Relaxed point defects in CdSiPAs (Cc)

Each is one defect in a periodic cell, named by the atoms that it adds and removes. Nearby atoms may have rearranged, and its site needn't be the most stable one. Unless it was free, the lattice is the bulk crystal's, which may come from another functional.

P in place of one Cd atom (As12Cd11P13Si12, charge +3), loosely relaxed in r2SCAN:
48
Lattice="4.0705 -8.2124 -5.3164 4.1453 -8.2124 5.3728 -8.2157 -8.2124 -0.0565" pbc="T T T"
As -2.173 -13.521 -3.974
As 1.677 -9.385 -3.92
Cd -2.03 -19.429 -2.704
Si -2.115 -15.527 -2.712
Cd 2.19 -15.304 -2.716
Si 1.974 -11.362 -2.674
Cd -2.021 -11.25 -2.658
Cd 2.096 -7.075 -2.666
P -3.931 -15.597 -1.418
P -3.958 -7.413 -1.367
As -0.179 -7.099 -1.357
P 0.195 -3.23 -1.351
P 4.302 -15.607 -1.337
As -0.114 -15.399 -1.272
P 0.149 -11.622 -1.34
As -4.255 -11.169 -1.329
As 3.919 -11.183 -1.33
P 0.166 -19.527 -1.238
Si 4.01 -17.441 -0.075
Si 4.099 -9.203 -0.094
Cd -4.025 -5.217 -0.06
Si -0.032 -5.094 -0.051
P 0.053 -17.515 0.001
Cd -4.063 -13.451 -0.023
Cd 4.17 -13.44 0.023
Cd 0.132 -9.375 0.011
Si -4.154 -9.212 -0.037
Si -0.007 -21.468 0.113
Si -0.063 -13.331 0.134
Cd -0.061 -1.057 0.056
P 2.069 -17.319 1.224
P -6.002 -9.08 1.236
As -2.072 -17.542 1.277
As -2.201 -9.347 1.297
P 2.375 -9.042 1.337
As 1.889 -5.287 1.347
P -1.866 -4.923 1.259
As 1.906 -13.516 1.386
P -1.939 -13.109 1.358
P 6.34 -13.111 1.371
Si -1.997 -19.541 2.678
Si 1.972 -15.459 2.676
Cd -1.959 -15.256 2.715
Si -2.046 -11.222 2.657
Cd 2.187 -11.214 2.673
Si 2.068 -7.209 2.664
As -4.239 -15.152 4.007
As -0.115 -11.172 3.966

P in place of one Cd atom (As12Cd11P13Si12, charge +1), relaxed in r2SCAN:
48
Lattice="4.0705 -8.2124 -5.3164 4.1453 -8.2124 5.3728 -8.2157 -8.2124 -0.0565" pbc="T T T"
P -1.888 -17.305 -3.985
As -2.216 -13.568 -3.981
As 1.741 -9.371 -3.992
Cd -2.054 -11.22 -2.753
Si -2.081 -15.479 -2.651
Si 1.98 -11.302 -2.678
Cd -1.908 -19.485 -2.606
Cd 2.051 -15.272 -2.639
Cd 2.068 -7.126 -2.638
P -3.936 -15.6 -1.395
P 4.264 -15.608 -1.357
P 0.136 -11.419 -1.386
As -0.234 -7.069 -1.359
P 0.25 -3.278 -1.4
As -4.24 -11.17 -1.326
As 3.945 -11.16 -1.345
P -3.974 -7.397 -1.349
As -0.194 -15.149 -1.172
P 0.193 -19.782 -1.15
P 0.102 -17.41 -0.201
Si 4.148 -9.208 -0.058
Si 0.004 -21.675 0.018
Si 3.973 -17.414 -0.05
Cd -4.057 -13.447 0.004
Cd 4.17 -13.427 0.02
Cd 0.084 -9.289 0.046
Si -4.145 -9.208 -0.004
Cd -4.037 -5.2 -0.017
Si -0.019 -5.093 -0.045
Si -0.08 -13.149 0.051
Cd 0.042 -1.169 0.06
As -1.967 -17.569 1.224
P 2.002 -17.238 1.2
P 6.374 -13.204 1.339
P 2.353 -9.065 1.313
P -1.854 -4.898 1.278
As 1.879 -13.45 1.358
P -1.908 -13.088 1.35
As -2.229 -9.37 1.391
As 1.887 -5.304 1.372
Si -1.937 -19.584 2.602
Si 1.93 -15.413 2.648
Cd -1.952 -15.286 2.644
Si -2.124 -11.308 2.729
Cd 2.175 -11.198 2.717
Si 2.055 -7.26 2.665
As -4.236 -15.376 3.966
As -0.145 -11.158 3.995

As in place of one Cd atom (As13Cd11P12Si12, charge +3), loosely relaxed in r2SCAN:
48
Lattice="4.0705 -8.2124 -5.3164 4.1453 -8.2124 5.3728 -8.2157 -8.2124 -0.0565" pbc="T T T"
As -2.185 -13.516 -3.988
As 1.71 -9.384 -3.92
Cd -2.038 -19.43 -2.712
Si -2.123 -15.506 -2.716
Cd 2.196 -15.308 -2.719
Si 1.982 -11.363 -2.676
Cd -2.02 -11.255 -2.654
Cd 2.101 -7.072 -2.663
P -3.931 -15.598 -1.41
P -3.949 -7.416 -1.371
P 0.164 -19.616 -1.295
P 4.304 -15.606 -1.335
As -0.122 -15.317 -1.318
P 0.155 -11.599 -1.343
As -4.265 -11.161 -1.337
As 3.92 -11.181 -1.329
As -0.168 -7.087 -1.343
P 0.184 -3.24 -1.346
Si 4.042 -17.436 -0.064
Si 4.075 -9.206 -0.085
Cd -4.025 -5.223 -0.059
As 0.035 -17.504 0.01
Cd -4.062 -13.443 -0.03
Cd 4.17 -13.439 0.023
Cd 0.113 -9.368 0.014
Si -4.153 -9.211 -0.034
Si -0.031 -5.092 -0.043
Si -0.013 -21.489 0.095
Si -0.052 -13.314 0.115
Cd -0.037 -1.066 0.052
P -5.995 -9.071 1.246
As -2.164 -17.546 1.324
P 2.161 -17.306 1.28
P -1.926 -13.12 1.339
As -2.208 -9.358 1.309
P 2.35 -9.044 1.337
As 1.891 -5.287 1.345
P -1.866 -4.925 1.259
As 1.91 -13.515 1.382
P 6.339 -13.113 1.364
Si -2.041 -11.251 2.647
Si -2.017 -19.549 2.682
Si 1.997 -15.448 2.691
Cd -1.956 -15.251 2.718
Cd 2.172 -11.216 2.678
Si 2.06 -7.21 2.661
As -4.242 -15.174 4.002
As -0.123 -11.172 3.98

Cd in place of one P atom (As12Cd13P11Si12, charge +1), relaxed in r2SCAN:
48
Lattice="4.0705 -8.2124 -5.3164 4.1453 -8.2124 5.3728 -8.2157 -8.2124 -0.0565" pbc="T T T"
As 1.856 -9.384 -4.055
P -1.932 -17.275 -3.984
As -2.278 -13.493 -4.001
P 2.242 -13.092 -4.001
Si -2.105 -15.433 -2.696
Cd 2.191 -15.299 -2.708
Si 2.047 -11.274 -2.688
Cd 2.03 -7.103 -2.705
Cd -1.997 -19.439 -2.614
Cd -2.06 -11.472 -2.403
P -3.958 -15.582 -1.432
P 4.359 -15.64 -1.409
As -0.118 -15.191 -1.389
As -4.343 -11.025 -1.369
P 0.177 -3.228 -1.371
P 0.261 -19.721 -1.332
P 0.221 -11.433 -1.34
As 3.925 -11.147 -1.259
As -0.243 -6.955 -1.329
P -4.107 -7.23 -1.133
Si 4.203 -17.572 -0.265
Cd -0.259 -17.529 -0.234
Cd -4.061 -13.384 -0.109
Si -0.053 -21.51 0.013
Cd 4.182 -13.495 -0.006
Si -0.02 -13.271 -0.007
Cd 0.037 -9.221 -0.007
Si 4.061 -9.152 -0.011
Si -4.198 -9.135 0.03
Si -0.02 -5.017 -0.009
Cd 0.085 -1.06 -0.006
Cd -4.052 -4.993 0.084
P -1.889 -13.137 1.219
Cd 2.336 -17.113 1.296
As 1.893 -13.588 1.325
P 6.334 -13.104 1.343
As -2.235 -9.378 1.324
P 2.247 -8.974 1.266
As 1.926 -5.219 1.33
As -2.276 -17.523 1.375
Cd 2.309 -11.227 2.457
Si -2.087 -19.5 2.619
Si -2.024 -11.339 2.582
Si 2.091 -7.172 2.619
Cd -1.956 -15.231 2.678
Si 1.81 -15.332 2.935
As 0.025 -11.258 3.727
As -4.233 -15.218 3.973

Cd in place of one P atom (As12Cd13P11Si12, charge +3), relaxed in r2SCAN:
48
Lattice="4.0705 -8.2124 -5.3164 4.1453 -8.2124 5.3728 -8.2157 -8.2124 -0.0565" pbc="T T T"
P -1.901 -17.306 -3.974
As -2.246 -13.587 -4.037
As 1.87 -9.386 -3.967
Si -2.093 -15.485 -2.66
Cd 2.137 -15.316 -2.66
Si 2.029 -11.347 -2.66
Cd 2.101 -7.058 -2.665
Cd -1.99 -19.454 -2.6
Cd -2.086 -11.568 -2.448
P -3.943 -15.613 -1.388
P 4.328 -15.628 -1.362
P 0.181 -11.466 -1.357
As -4.335 -11.07 -1.359
P 0.244 -19.731 -1.302
As -0.128 -15.229 -1.322
As 3.921 -11.165 -1.264
P -4.07 -7.361 -1.267
As -0.19 -6.995 -1.315
P 0.167 -3.269 -1.337
Si 4.428 -17.571 -0.291
Cd -0.296 -17.568 -0.17
Cd -4.075 -13.419 -0.074
Si -0.049 -21.536 0.021
Cd 4.23 -13.462 0.031
Si -0.073 -13.273 -0.001
Cd 0.025 -9.287 -0.012
Si -4.163 -9.193 0.045
Si 4.038 -9.188 0.016
Si -0.014 -5.043 0.03
Cd 0.126 -1.072 0
Cd -4.021 -5.146 0.069
Cd 2.314 -17.193 1.327
As 1.894 -13.52 1.306
P -1.91 -13.126 1.26
As -2.216 -9.366 1.34
P 2.208 -8.99 1.274
P -1.838 -4.934 1.322
As -2.318 -17.548 1.417
P 6.36 -13.108 1.372
As 1.915 -5.246 1.367
Cd 2.29 -11.188 2.535
Si -2.073 -11.318 2.592
Si 2.078 -7.202 2.643
Si -2.094 -19.516 2.653
Cd -2.006 -15.237 2.667
Si 1.901 -15.163 2.965
As -0.066 -11.28 3.837
As -4.261 -15.244 3.999

Cd in place of one P atom (As12Cd13P11Si12, charge -1), relaxed in r2SCAN:
48
Lattice="4.0705 -8.2124 -5.3164 4.1453 -8.2124 5.3728 -8.2157 -8.2124 -0.0565" pbc="T T T"
P -1.878 -17.258 -3.99
P 2.225 -13.128 -3.954
As 1.937 -9.385 -4.039
As -2.292 -13.546 -3.92
Cd -2.359 -11.163 -2.874
Si 1.977 -11.287 -2.679
Cd 2.044 -7.12 -2.653
Cd -2.029 -19.396 -2.611
Si -2.046 -15.484 -2.608
Cd 2.087 -15.313 -2.595
P 0.037 -11.502 -1.518
P 0.205 -19.871 -1.414
P -3.933 -15.635 -1.391
P 4.383 -15.62 -1.444
P 0.125 -3.299 -1.367
As 3.88 -11.178 -1.261
As -0.222 -6.951 -1.265
As -0.137 -15.396 -1.152
As -4.385 -11.137 -1.245
P -4.02 -7.247 -1.183
Si 4.234 -17.445 -0.181
Si -0.019 -13.282 -0.063
Cd -0.015 -9.342 -0.092
Si -0.021 -21.629 -0.007
Cd -3.998 -13.459 -0.03
Cd 4.19 -13.519 0.019
Si -4.15 -9.155 0.009
Si 4.06 -9.211 0.01
Cd 0.144 -1.138 0.002
Cd -4.088 -5.059 0.127
Si -0.014 -5.048 0.058
Cd 0.087 -17.969 0.272
P 2.199 -8.95 1.207
Cd 2.388 -16.999 1.322
As 1.895 -13.375 1.314
P -1.828 -13.152 1.259
As -2.269 -17.607 1.37
P 6.359 -13.153 1.352
As -2.217 -9.39 1.364
As 1.952 -5.184 1.352
Cd 2.195 -11.097 2.543
Si -2.026 -11.362 2.627
Si 2.087 -7.16 2.573
Si -2.105 -19.552 2.68
Cd -1.91 -15.3 2.668
Si 1.927 -15.192 2.864
As -4.23 -15.327 3.938
As -0.027 -11.211 3.885

Cd in place of one P atom (As12Cd13P11Si12, charge -3), loosely relaxed in r2SCAN:
48
Lattice="4.0705 -8.2124 -5.3164 4.1453 -8.2124 5.3728 -8.2157 -8.2124 -0.0565" pbc="T T T"
P -1.885 -17.154 -4.002
As 1.903 -9.432 -4.019
As -2.414 -13.443 -3.91
P 2.234 -13.169 -3.931
Cd -2.071 -10.925 -3.005
Cd -2.107 -19.304 -2.686
Si -1.996 -15.343 -2.623
Si 1.968 -11.325 -2.643
Cd 2.073 -7.164 -2.642
Cd 2.125 -15.363 -2.511
P 0.124 -19.916 -1.533
P 0.057 -11.598 -1.454
P 4.433 -15.656 -1.416
P -3.897 -15.632 -1.406
As -4.253 -11.107 -1.38
P 0.155 -3.331 -1.356
As -0.2 -7.011 -1.253
As 3.874 -11.195 -1.238
As -0.08 -15.498 -1.068
P -3.993 -7.249 -1.148
Si -0.06 -21.605 -0.058
Si 4.116 -17.456 -0.068
Cd -3.974 -13.406 -0.111
Cd -0.021 -9.399 -0.102
Cd 4.128 -13.563 0.039
Si 0.064 -13.365 0.007
Si -4.157 -9.175 0.004
Si 4.056 -9.202 0.011
Cd 0.122 -1.176 0.038
Si -0.006 -5.092 0.066
Cd 0.002 -18.044 0.155
Cd -4.149 -5.083 0.208
Cd 2.097 -16.774 1.052
P 2.199 -8.894 1.209
P -1.807 -13.197 1.257
P 6.327 -13.191 1.32
As 1.984 -5.149 1.325
As -2.284 -17.65 1.376
As -2.219 -9.417 1.374
As 1.922 -13.306 1.454
Si -2.032 -11.4 2.625
Cd 2.171 -10.993 2.616
Si 2.127 -7.113 2.587
Si -2.078 -19.602 2.678
Cd -1.863 -15.344 2.676
Si 1.942 -15.212 2.867
As -4.194 -15.351 3.943
As -0.067 -11.214 3.956

Cd in place of one P atom (As12Cd13P11Si12, charge -2, atomic moments summing to 0.4 μB), relaxed in r2SCAN:
48
Lattice="4.0705 -8.2124 -5.3164 4.1453 -8.2124 5.3728 -8.2157 -8.2124 -0.0565" pbc="T T T"
P -1.878 -17.222 -3.996
As 1.936 -9.409 -4.036
As -2.337 -13.506 -3.931
P 2.234 -13.146 -3.938
Cd -2.238 -11.09 -2.893
Si 1.972 -11.302 -2.662
Cd 2.042 -7.142 -2.653
Cd -2.057 -19.359 -2.633
Si -2.047 -15.425 -2.632
Cd 2.09 -15.341 -2.554
P 0.05 -11.538 -1.479
P 0.172 -19.869 -1.447
P -3.928 -15.633 -1.399
P 4.399 -15.638 -1.436
P 0.134 -3.306 -1.364
As -4.339 -11.13 -1.295
As -0.216 -6.969 -1.254
As -0.151 -15.419 -1.151
As 3.877 -11.186 -1.25
P -4.007 -7.25 -1.172
Si 4.195 -17.449 -0.136
Cd -3.989 -13.441 -0.058
Cd -0.015 -9.358 -0.1
Si -0.041 -21.611 -0.031
Cd 4.16 -13.543 0.027
Si 0.014 -13.314 -0.038
Si -4.15 -9.164 0.004
Si 4.056 -9.208 0.012
Cd 0.143 -1.148 0.013
Si -0.009 -5.06 0.064
Cd 0.077 -17.94 0.215
Cd -4.1 -5.069 0.156
P 2.198 -8.924 1.209
Cd 2.296 -16.951 1.251
P -1.819 -13.169 1.26
P 6.343 -13.169 1.338
As 1.965 -5.167 1.347
As -2.27 -17.63 1.36
As 1.903 -13.359 1.373
As -2.215 -9.403 1.365
Si -2.032 -11.377 2.63
Cd 2.184 -11.061 2.561
Si 2.101 -7.139 2.581
Si -2.097 -19.571 2.677
Cd -1.888 -15.326 2.664
Si 1.936 -15.209 2.863
As -4.215 -15.331 3.937
As -0.041 -11.212 3.911

Cd in place of one As atom (As11Cd13P12Si12, charge -1), relaxed in r2SCAN:
48
Lattice="4.0705 -8.2124 -5.3164 4.1453 -8.2124 5.3728 -8.2157 -8.2124 -0.0565" pbc="T T T"
Cd -2.435 -13.653 -4.015
P 2.276 -13.139 -3.958
As 1.852 -9.384 -3.979
Cd -1.644 -11.274 -2.952
Cd -2.034 -19.492 -2.816
Cd 2.163 -7.088 -2.657
Si -2.036 -15.604 -2.6
Cd 2.038 -15.334 -2.629
Si 2.053 -11.311 -2.629
As -4.137 -11.154 -1.572
P 0.07 -19.639 -1.433
P 4.274 -15.579 -1.358
P -3.898 -15.699 -1.345
P 0.253 -11.504 -1.27
As 3.985 -11.135 -1.308
As -0.163 -7.022 -1.339
P 0.205 -3.269 -1.302
As -0.145 -15.354 -1.185
P -3.93 -7.289 -1.248
Si -0.201 -21.447 -0.109
Cd -3.992 -13.402 -0.146
Si -4.136 -9.238 -0.095
Si 4.066 -17.352 0.011
Cd 4.064 -13.41 0.005
Si -0.048 -13.328 0.03
Cd 0.027 -9.292 0.013
Si -0.021 -5.09 0
Cd 0.048 -1.02 -0.012
Cd 0.062 -17.618 0.121
Si 4.055 -9.226 0.087
Cd -4.053 -4.933 0.205
P -5.957 -9.124 1.214
P -1.886 -13.14 1.313
P 6.221 -13.137 1.319
As -2.242 -9.388 1.316
P 2.205 -9.105 1.339
As 1.941 -5.35 1.269
As -2.239 -17.598 1.411
P 2.267 -17.184 1.351
As 1.858 -13.481 1.405
Si -2.07 -19.576 2.644
Si -2.116 -11.31 2.644
Si 2.022 -7.26 2.613
Si 2.02 -15.403 2.731
Cd -1.947 -15.294 2.73
Cd 2.167 -11.234 2.741
As -4.315 -15.207 3.924
As -0.166 -11.064 3.966

Cd in place of one As atom (As11Cd13P12Si12, charge -3), relaxed in r2SCAN:
48
Lattice="4.0705 -8.2124 -5.3164 4.1453 -8.2124 5.3728 -8.2157 -8.2124 -0.0565" pbc="T T T"
P -1.932 -17.275 -3.996
Cd -2.385 -13.527 -3.957
P 2.238 -13.126 -3.977
As 1.837 -9.377 -3.968
Cd -2.048 -19.483 -2.79
Cd -1.835 -11.237 -2.825
Si -2.069 -15.472 -2.595
Cd 1.966 -15.299 -2.602
Si 2.012 -11.315 -2.627
Cd 2.176 -7.062 -2.643
As -4.215 -11.106 -1.459
P 0.065 -19.649 -1.412
P 4.229 -15.607 -1.364
P -3.916 -15.697 -1.299
P 0.223 -11.505 -1.259
As 3.942 -11.148 -1.298
P -3.92 -7.343 -1.312
As -0.171 -7.009 -1.338
P 0.175 -3.262 -1.283
As -0.196 -15.34 -1.135
Cd -3.992 -13.395 -0.151
Si -0.125 -21.434 -0.032
Si 4.065 -17.408 -0.012
Cd 4.06 -13.434 0.01
Cd -0.033 -9.29 0.005
Si -4.239 -9.198 -0.027
Si -0.035 -5.082 0.029
Cd 0.059 -1 0.022
Si -0.046 -13.309 0.057
Si 4.007 -9.24 0.108
Cd 0.051 -17.631 0.161
Cd -4.118 -5.203 0.19
P 2.298 -17.206 1.339
P -1.893 -13.118 1.332
P 6.217 -13.119 1.312
As -2.287 -9.368 1.343
P 2.151 -9.126 1.343
As 1.936 -5.355 1.296
As -2.281 -17.59 1.44
As 1.863 -13.485 1.425
Si 1.987 -7.286 2.633
Si -2.089 -19.574 2.671
Si 2.026 -15.449 2.698
Si -2.113 -11.298 2.674
Cd -1.996 -15.256 2.799
Cd 2.115 -11.238 2.77
As -4.367 -15.192 3.965
As -0.177 -11.172 4.032

Cd in place of one As atom (As11Cd13P12Si12, charge -2, atomic moments summing to 0.4 μB), relaxed in r2SCAN:
48
Lattice="4.0705 -8.2124 -5.3164 4.1453 -8.2124 5.3728 -8.2157 -8.2124 -0.0565" pbc="T T T"
Cd -2.401 -13.608 -4.009
As 1.856 -9.383 -3.984
Cd -1.7 -11.286 -2.92
Cd -2.025 -19.496 -2.814
Cd 2.182 -7.079 -2.66
Si -2.046 -15.544 -2.606
Cd 2.016 -15.316 -2.633
Si 2.048 -11.314 -2.636
As -4.151 -11.121 -1.544
P 0.08 -19.646 -1.429
P 4.262 -15.584 -1.37
P -3.896 -15.693 -1.327
P 0.253 -11.5 -1.27
As 3.981 -11.138 -1.315
P -3.913 -7.309 -1.279
As -0.154 -7.02 -1.348
P 0.206 -3.265 -1.302
As -0.157 -15.349 -1.175
Cd -3.977 -13.384 -0.17
Si -0.157 -21.448 -0.085
Si -4.178 -9.217 -0.074
Si 4.076 -17.372 -0.013
Cd 4.069 -13.414 0
Si -0.036 -13.321 0.029
Cd 0.007 -9.29 0.005
Si -0.018 -5.087 0.002
Cd 0.065 -1.01 -0.004
Cd 0.069 -17.622 0.131
Si 4.044 -9.23 0.087
Cd -4.085 -5.036 0.181
P 2.295 -17.205 1.337
P -1.878 -13.131 1.311
P 6.227 -13.131 1.304
As -2.257 -9.38 1.32
P -5.969 -9.101 1.26
P 2.191 -9.115 1.333
As 1.952 -5.355 1.264
P -1.806 -4.917 1.334
As -2.248 -17.595 1.415
As 1.867 -13.496 1.404
Si -2.062 -19.578 2.646
Si -2.103 -11.305 2.649
Si 2.016 -7.27 2.612
Si 2.032 -15.436 2.71
Cd 2.165 -11.245 2.737
Cd -1.952 -15.278 2.753
As -4.327 -15.202 3.928
As -0.151 -11.102 3.975

Cd in place of one Si atom (As12Cd13P12Si11, charge -2), loosely relaxed in r2SCAN:
48
Lattice="4.0705 -8.2124 -5.3164 4.1453 -8.2124 5.3728 -8.2157 -8.2124 -0.0565" pbc="T T T"
P -1.905 -17.254 -4.028
As -2.279 -13.473 -3.948
As 1.984 -9.402 -3.851
Cd 2.131 -15.281 -2.778
Si -2.087 -15.437 -2.689
Cd -2.024 -19.419 -2.645
Si 2.102 -11.302 -2.608
Cd -1.985 -11.185 -2.597
Cd 2.102 -7.138 -2.592
P 4.297 -15.441 -1.518
P 0.185 -19.732 -1.352
P -3.89 -15.623 -1.364
As -0.127 -15.272 -1.381
As -4.326 -11.131 -1.357
P 0.135 -3.265 -1.398
P 0.232 -11.518 -1.326
P -4.003 -7.358 -1.256
As -0.233 -7.021 -1.319
As 3.971 -11.193 -1.175
Cd -4.037 -13.418 -0.109
Si -0.035 -21.523 0.005
Cd 0.056 -17.522 0.022
Cd 4.039 -17.388 0.014
Si -0.007 -13.342 -0.017
Cd 0.049 -9.308 0.013
Si -4.165 -9.213 -0.012
Si 4.079 -9.192 0.042
Cd -4.095 -5.154 0.009
Si -0.054 -5.052 -0.03
Cd 0.054 -1.115 0.035
Cd 4.218 -13.498 0.051
P -1.888 -13.219 1.215
As -2.222 -17.599 1.343
As -2.239 -9.454 1.336
P 2.25 -8.97 1.31
As 1.932 -5.194 1.263
P -1.865 -4.847 1.27
As 1.906 -13.558 1.351
P 6.373 -13.167 1.4
P 2.056 -17.244 1.504
Si -2.085 -19.54 2.648
Si -2.056 -11.44 2.604
Cd 2.095 -11.213 2.601
Si 2.034 -7.102 2.607
Si 1.921 -15.457 2.748
Cd -1.973 -15.321 2.69
As -0.164 -11.295 3.871
As -4.27 -15.249 3.982

Cd in place of one Si atom (As12Cd13P12Si11, charge -1, atomic moments summing to 0.5 μB), relaxed in r2SCAN:
48
Lattice="4.0705 -8.2124 -5.3164 4.1453 -8.2124 5.3728 -8.2157 -8.2124 -0.0565" pbc="T T T"
P -1.91 -17.257 -4.021
As -2.285 -13.464 -3.952
As 2.017 -9.427 -3.85
Cd 2.1 -15.274 -2.793
Si -2.084 -15.431 -2.699
Cd -2.021 -19.418 -2.644
Si 2.106 -11.319 -2.58
Cd -1.987 -11.196 -2.583
Cd 2.098 -7.124 -2.59
P 4.28 -15.472 -1.558
P -3.895 -15.63 -1.377
As -0.135 -15.267 -1.372
As -4.328 -11.128 -1.36
P 0.142 -3.266 -1.394
P 0.184 -19.726 -1.343
P 0.228 -11.517 -1.316
As -0.232 -7.027 -1.319
As 3.984 -11.213 -1.164
P -4.007 -7.351 -1.248
Cd -4.037 -13.417 -0.108
Si -0.04 -21.525 0.004
Cd 0.042 -17.519 0.014
Si -0.021 -13.338 -0.009
Cd 0.052 -9.308 0.014
Si -4.177 -9.211 -0.009
Si 4.09 -9.201 0.042
Cd -4.101 -5.137 0.018
Si -0.051 -5.058 -0.029
Cd 0.076 -1.11 0.02
Cd 4.072 -17.351 0.068
Cd 4.201 -13.533 0.055
P -1.89 -13.224 1.235
As -2.219 -17.599 1.348
As -2.24 -9.439 1.319
P 2.255 -8.962 1.293
As 1.929 -5.188 1.268
P -1.87 -4.835 1.266
As 1.89 -13.567 1.371
P 6.364 -13.174 1.39
P 2.043 -17.255 1.5
Si -2.085 -19.545 2.64
Si -2.086 -11.413 2.593
Cd 2.154 -11.192 2.573
Si 2.047 -7.104 2.597
Cd -1.975 -15.332 2.701
Si 1.922 -15.469 2.763
As -0.138 -11.279 3.82
As -4.274 -15.249 3.984

Si in place of one Cd atom (As12Cd11P12Si13, charge +2), loosely relaxed in r2SCAN:
48
Lattice="4.0705 -8.2124 -5.3164 4.1453 -8.2124 5.3728 -8.2157 -8.2124 -0.0565" pbc="T T T"
As -2.201 -13.516 -3.978
As 1.727 -9.391 -3.944
Cd -2.014 -19.432 -2.693
Si -2.107 -15.51 -2.707
Cd 2.154 -15.302 -2.693
Si 1.982 -11.354 -2.671
Cd -2.01 -11.23 -2.667
Cd 2.096 -7.097 -2.663
P -3.926 -15.608 -1.408
P -3.955 -7.408 -1.362
As -0.187 -7.091 -1.356
P 0.2 -3.242 -1.361
P 0.182 -19.524 -1.251
P 4.29 -15.614 -1.329
As -0.135 -15.413 -1.267
P 0.157 -11.59 -1.341
As -4.257 -11.163 -1.333
As 3.926 -11.165 -1.32
Si -0.035 -5.094 -0.051
Si 0.039 -17.511 0.005
Si 4.003 -17.436 -0.037
Cd -4.061 -13.448 -0.023
Cd 4.167 -13.434 0.024
Cd 0.13 -9.363 0.011
Si -4.151 -9.209 -0.028
Si 4.121 -9.2 -0.046
Cd -4.037 -5.211 -0.044
Cd -0.034 -1.06 0.03
Si -0.014 -21.456 0.075
Si -0.057 -13.347 0.082
P 2.056 -17.293 1.227
P -6 -9.075 1.245
As -2.058 -17.563 1.285
P -1.917 -13.129 1.338
As -2.196 -9.355 1.306
P 2.351 -9.036 1.337
As 1.884 -5.287 1.348
P -1.863 -4.924 1.265
As 1.894 -13.512 1.38
P 6.347 -13.13 1.368
Si -2.048 -11.253 2.646
Si -2.002 -19.547 2.663
Si 1.979 -15.452 2.676
Cd -1.966 -15.284 2.701
Cd 2.176 -11.208 2.676
Si 2.059 -7.209 2.672
As -4.243 -15.164 4.001
As -0.124 -11.162 3.977

Si in place of one Cd atom (As12Cd11P12Si13, charge +1, atomic moments summing to 0.4 μB), relaxed in r2SCAN:
48
Lattice="4.0705 -8.2124 -5.3164 4.1453 -8.2124 5.3728 -8.2157 -8.2124 -0.0565" pbc="T T T"
As -2.212 -13.541 -3.973
As 1.753 -9.377 -3.973
Si -2.091 -15.49 -2.673
Si 1.985 -11.318 -2.67
Cd -2.022 -11.224 -2.697
Cd -1.962 -19.446 -2.647
Cd 2.07 -15.285 -2.645
Cd 2.082 -7.107 -2.649
P -3.933 -15.604 -1.397
P 0.158 -11.475 -1.353
P -3.967 -7.403 -1.36
As -0.218 -7.062 -1.363
P 0.221 -3.268 -1.381
P 4.269 -15.616 -1.343
As -4.252 -11.169 -1.33
As 3.938 -11.162 -1.322
P 0.186 -19.645 -1.177
As -0.189 -15.286 -1.198
Si 0.1 -17.517 -0.149
Si -0.004 -21.58 0.041
Si 3.992 -17.423 -0.027
Cd -4.056 -13.446 -0.002
Cd 4.165 -13.436 0.027
Cd 0.119 -9.299 0.016
Si -4.148 -9.208 -0.018
Si 4.145 -9.203 -0.038
Cd -4.039 -5.208 -0.028
Si -0.029 -5.09 -0.04
Cd 0.007 -1.118 0.027
Si -0.083 -13.235 0.052
As -1.988 -17.59 1.221
P 2.038 -17.281 1.214
As -2.205 -9.354 1.341
P -5.982 -9.077 1.283
P 2.348 -9.052 1.324
P -1.86 -4.91 1.283
As 1.875 -13.488 1.362
P 6.364 -13.163 1.355
P -1.913 -13.096 1.358
As 1.887 -5.292 1.371
Si -1.978 -19.554 2.629
Si 1.951 -15.446 2.649
Cd -1.96 -15.309 2.644
Si -2.089 -11.261 2.694
Cd 2.171 -11.211 2.689
Si 2.052 -7.241 2.672
As -4.239 -15.284 3.974
As -0.135 -11.155 3.993
